Relaxed surfaces of BaZn2O3 (Immm)

Miller indices refer to the conventional cell with roughly a = 3.5 Å, b = 4.3 Å, c = 10.5 Å. A slab's termination, or an adsorbate's site, needn't be the most stable one. Unless it was free, the lattice is the bulk crystal's, which may come from another functional.

A (011) slab (8 Ba, 24 O and 16 Zn atoms), relaxed in r2SCAN:
48
Lattice="5.93 0 0 -2.1032 6.7427 0 0 0 31.7403" pbc="T T F"
Ba 3.695 6.715 8.199
O 3.226 0.928 8.71
O 2.218 4.447 8.831
Zn 2.108 2.506 9.189
Zn 0.9 5.802 9.304
O 0.309 1.807 9.859
O -0.879 5.432 9.919
Zn 4.44 1.441 10.605
Zn 3.386 4.697 10.623
O 3.026 2.767 11.049
O 2.01 6.205 11.045
Ba 1.56 0.495 11.921
Ba 0.491 3.839 11.86
O 5 1.58 12.747
O 3.94 4.907 12.737
Zn 2.521 6.335 13.106
Zn 3.572 2.963 13.151
O 1.817 2.442 13.877
O 0.777 5.767 13.868
Zn 0.074 1.876 14.632
Zn -0.974 5.241 14.628
O 4.583 3.284 15.035
O 3.539 6.647 15.004
Ba 3.134 0.972 15.879
Ba 2.078 4.353 15.861
O 0.629 2.041 16.705
O -0.43 5.42 16.737
Zn 0.256 0.084 17.113
Zn -0.792 3.449 17.108
O 3.395 2.884 17.863
O 2.332 6.301 17.872
Zn 1.64 2.362 18.589
Zn 0.587 5.733 18.635
O 1.271 0.418 19.003
O 0.212 3.745 18.994
Ba 3.652 4.831 19.819
Ba 4.721 1.486 19.88
O 2.186 2.558 20.691
O 1.098 5.863 20.695
Zn 1.826 0.628 21.118
Zn 0.772 3.884 21.135
O -1.943 6.636 21.821
O -1.027 3.518 21.882
Zn 2.209 6.266 22.437
Zn 3.104 2.819 22.551
O 2.994 0.878 22.909
O 1.986 4.397 23.031
Ba -0.586 5.353 23.541

A (011) slab (4 Ba, 12 O and 8 Zn atoms), relaxed in r2SCAN with the first 10 atoms held:
24
Lattice="3.5316 0 0 1.7658 5.661 0 0 0 30.885" pbc="T T F"
O 3.532 5.223 12.74
Zn 1.766 4.289 13.125
O 1.766 2.46 13.878
Zn 1.766 0.631 14.63
O 1.766 5.358 15.015
Ba 3.532 3.281 15.87
O 1.766 1.203 16.725
Zn 3.532 0.269 17.11
O 1.766 4.101 17.863
Zn 1.766 2.272 18.616
Ba 1.765 5.532 8.033
O 3.531 3.601 8.765
Zn 1.765 2.684 9.243
O 1.766 0.767 9.696
Zn 3.531 4.649 10.716
O 1.766 3.674 11.045
Ba 3.532 1.654 12.061
O 3.532 1.369 18.803
Ba 3.535 4.991 19.937
O 1.767 2.769 20.674
Zn 3.533 2.018 21.462
O 3.533 0.147 21.654
Zn 1.767 4.146 22.594
O 3.533 3.495 22.8

A (110) slab (10 Ba, 30 O and 20 Zn atoms), relaxed in r2SCAN with the first 16 atoms held:
60
Lattice="5.5717 0 0 0 10.4697 0 0 0 29.4577" pbc="T T F"
O 2.214 2.247 13.363
O 5 2.988 13.363
O 5 7.482 13.363
O 2.214 8.223 13.363
Ba 1.095 0 14.729
O 3.881 0 14.729
Zn 3.881 1.978 14.729
Zn 1.095 3.257 14.729
O 1.095 5.235 14.729
Ba 3.881 5.235 14.729
Zn 1.095 7.213 14.729
Zn 3.881 8.492 14.729
O 5.547 2.247 16.095
O 2.761 2.988 16.095
O 2.761 7.482 16.095
O 5.547 8.223 16.095
O 1.161 2.241 8.141
O 1.161 8.229 8.141
Ba 0.025 0 8.515
Zn 0.125 3.323 9.299
Ba 2.893 5.235 9.305
O 5.44 5.235 9.281
Zn 0.125 7.147 9.299
O 2.967 0 9.39
Zn 2.574 1.887 9.355
Zn 2.574 8.582 9.355
O 4.171 2.556 10.297
O 4.171 7.914 10.297
O 1.522 3.084 10.809
O 1.522 7.385 10.809
Ba 3.418 0 11.922
O 0.464 0 11.96
Zn 3.292 3.28 11.97
Ba 0.504 5.235 12.011
O 3.316 5.235 12.005
Zn 3.292 7.19 11.97
Zn 0.593 1.947 12.078
Zn 0.593 8.523 12.078
Ba 4.471 0 17.447
Zn 4.382 3.288 17.379
Zn 4.382 7.182 17.379
O 1.659 0 17.453
Zn 1.683 1.955 17.487
Ba 1.558 5.235 17.536
O 4.511 5.235 17.497
Zn 1.683 8.515 17.487
O 3.453 2.15 18.649
O 3.453 8.319 18.649
O 0.804 2.679 19.161
O 0.804 7.791 19.161
Zn 2.401 3.348 20.102
O 2.008 5.235 20.068
Zn 2.401 7.122 20.102
Ba 2.082 0 20.153
O 5.107 0 20.177
Zn 4.85 1.912 20.158
Zn 4.85 8.558 20.158
Ba 4.95 5.235 20.942
O 3.814 2.994 21.317
O 3.814 7.476 21.317

A (010) slab (5 Ba, 15 O and 10 Zn atoms), relaxed in r2SCAN:
30
Lattice="3.5316 0 0 0 10.4697 0 0 0 24.4189" pbc="T T F"
O 0 2.984 7.847
O 0 7.485 7.847
Zn 1.766 1.907 7.942
Zn 1.766 8.563 7.942
Ba 1.766 5.235 7.985
O 1.766 0 8.092
Ba 0 0 10.041
Zn 0 3.237 10.028
O 0 5.235 9.959
Zn 0 7.232 10.028
O 1.766 2.299 10.073
O 1.766 8.17 10.073
O 1.766 0 12.209
Zn 1.766 1.981 12.209
O 0 3.04 12.209
Ba 1.766 5.235 12.209
O 0 7.43 12.209
Zn 1.766 8.488 12.209
O 1.766 2.299 14.346
O 1.766 8.17 14.346
Ba 0 0 14.378
Zn 0 3.237 14.391
Zn 0 7.232 14.391
O 0 5.235 14.46
O 1.766 0 16.327
Ba 1.766 5.235 16.434
Zn 1.766 1.907 16.477
Zn 1.766 8.563 16.477
O 0 2.984 16.572
O 0 7.485 16.572

A (112) slab (5 Ba, 15 O and 10 Zn atoms), relaxed in r2SCAN:
30
Lattice="5.5717 0 0 -0.5474 5.9046 0 0 0 27.3167" pbc="T T F"
Zn -0.143 2.797 8.407
O 4.352 1.299 8.673
O -0.118 4.63 8.696
Ba 2.75 4.759 8.727
O 1.504 2.129 9.15
Zn 0.47 0.464 9.69
Zn 3.19 1.691 10.226
O 2.231 0.054 10.949
O 3.382 3.403 11.19
Ba 0.59 3.414 11.365
O 5.055 0.715 11.46
Zn 3.337 5.152 12.107
Zn 1.095 0.354 12.702
O 5.02 4.726 13.585
O 1.095 2.114 13.658
Ba 3.881 2.114 13.658
O 2.194 5.407 13.731
Zn 1.094 3.874 14.614
Zn 3.876 4.98 15.21
O 2.706 3.513 15.857
Ba 1.599 0.814 15.952
O 4.38 0.824 16.127
O -0.041 4.174 16.367
Zn 4.571 2.537 17.09
Zn 1.719 3.764 17.626
O 0.685 2.099 18.166
O 3.409 2.928 18.644
Ba 4.464 5.373 18.589
O 1.76 5.502 18.62
Zn 2.332 1.43 18.91
